Relaxed structures: PbPoMnO6

One point defect at a time was put into PbPoMnO6: O vacancy; O interstitial; Pb interstitial. The perfect cell has 27 atoms. In each cell the atoms and the lattice relaxed.

PbPoMnO6 (P312), spin-polarized, relaxed in r2SCAN (VASP):
{"group": "P312", "cell": {"a": 5.252, "c": 5.38}, "sites": [["Mn", "1d", "1/3", "2/3", 0.5], ["O", "6l", 0.0217, 0.3892, 0.7054], ["Pb", "1a", 0, 0, 0], ["Po", "1f", "2/3", "1/3", 0.5]]}

PbPoMnO6 (P312), spin-polarized, relaxed in PBEsol (VASP):
{"group": "P312", "cell": {"a": 5.25, "c": 5.305}, "sites": [["Mn", "1d", "1/3", "2/3", 0.5], ["O", "6l", 0.0254, 0.3903, 0.7083], ["Pb", "1a", 0, 0, 0], ["Po", "1f", "2/3", "1/3", 0.5]]}

A neutral O vacancy in PbPoMnO6 (P312), 27-atom cell, spin-polarized, relaxed in r2SCAN (VASP):
26
Lattice="5.1068 0.0508 5.1252 -2.7143 4.6705 5.3308 -2.8126 -4.7389 5.3405" pbc="T T T"
O 1.88 -0.076 3.63
O -1.22 -1.567 3.703
Pb 4.818 0.047 5.265
Pb 0.256 0.029 5.425
O -1.873 -2.846 6.646
O 0.733 -1.769 6.735
O -2.083 -0.092 6.718
O 2.787 -0.096 6.682
O -1.668 2.939 6.808
O 0.895 1.851 6.952
Mn -2.659 -1.361 7.666
Po -0.266 -3.239 7.81
Mn 2.302 -1.553 7.806
Po -2.842 1.67 7.999
Mn -0.134 3.109 7.956
Po 2.483 1.466 8.183
O 1.419 -2.899 8.909
O -1.52 -1.944 8.939
O -3.318 -0.236 8.91
O 1.491 -0.209 8.919
O -1.017 1.892 9.094
O 1.363 3.039 9.078
Pb -0.334 0.015 10.552
O 0.458 1.86 12.011
O -2.281 -0.195 12.144
O 0.947 -1.839 12.188

A neutral O vacancy in PbPoMnO6 (P312), 27-atom cell, spin-polarized, relaxed in PBEsol (VASP):
26
Lattice="5.106 0.0446 5.0663 -2.716 4.6584 5.2659 -2.8112 -4.7342 5.2838" pbc="T T T"
O 1.884 -0.101 3.612
O -1.216 -1.547 3.657
Pb 4.812 0.044 5.217
Pb 0.258 0.023 5.359
O -1.885 -2.838 6.559
O -2.083 -0.109 6.639
O 2.779 -0.101 6.592
O 0.751 -1.77 6.652
O -1.665 2.939 6.722
O 0.88 1.84 6.861
Mn -2.664 -1.374 7.574
Po -0.262 -3.238 7.733
Mn 2.304 -1.563 7.725
Po -2.837 1.658 7.901
Mn -0.137 3.097 7.865
Po 2.488 1.459 8.088
O 1.458 -2.896 8.823
O -3.332 -0.261 8.803
O 1.498 -0.224 8.838
O -1.548 -1.941 8.856
O -1.008 1.885 8.997
O 1.362 3.041 8.97
Pb -0.338 0.02 10.44
O 0.454 1.862 11.86
O 0.944 -1.862 12.028
O -2.293 -0.224 11.995

A neutral O interstitial in PbPoMnO6 (P312), 27-atom cell, spin-polarized, relaxed in PBEsol (VASP) (doubtful):
{"group": "R32", "cell": {"a": 9.299, "c": 15.105}, "sites": [["Mn", "9e", 0, 0.6609, 0.5], ["O", "3a", 0, 0, 0], ["O", "18f", 0.0735, 0.8435, 0.7652], ["O", "18f", 0.0737, 0.8642, 0.4241], ["O", "18f", 0.0778, 0.5533, 0.7715], ["Pb", "9d", 0, 0.3522, 0], ["Po", "3b", 0, 0, 0.5], ["Po", "6c", 0, 0, 0.139]]}

A neutral Pb interstitial in PbPoMnO6 (P312), 27-atom cell, spin-polarized, relaxed in r2SCAN (VASP):
{"group": "R32", "cell": {"a": 9.222, "c": 16.479}, "sites": [["Mn", "9e", 0, 0.6636, 0.5], ["O", "18f", 0.0721, 0.861, 0.4308], ["O", "18f", 0.0843, 0.8409, 0.7554], ["O", "18f", 0.0906, 0.8772, 0.1128], ["Pb", "3a", 0, 0, 0], ["Pb", "9d", 0, 0.3679, 0], ["Po", "3b", 0, 0, 0.5], ["Po", "6c", 0, 0, 0.1916]]}
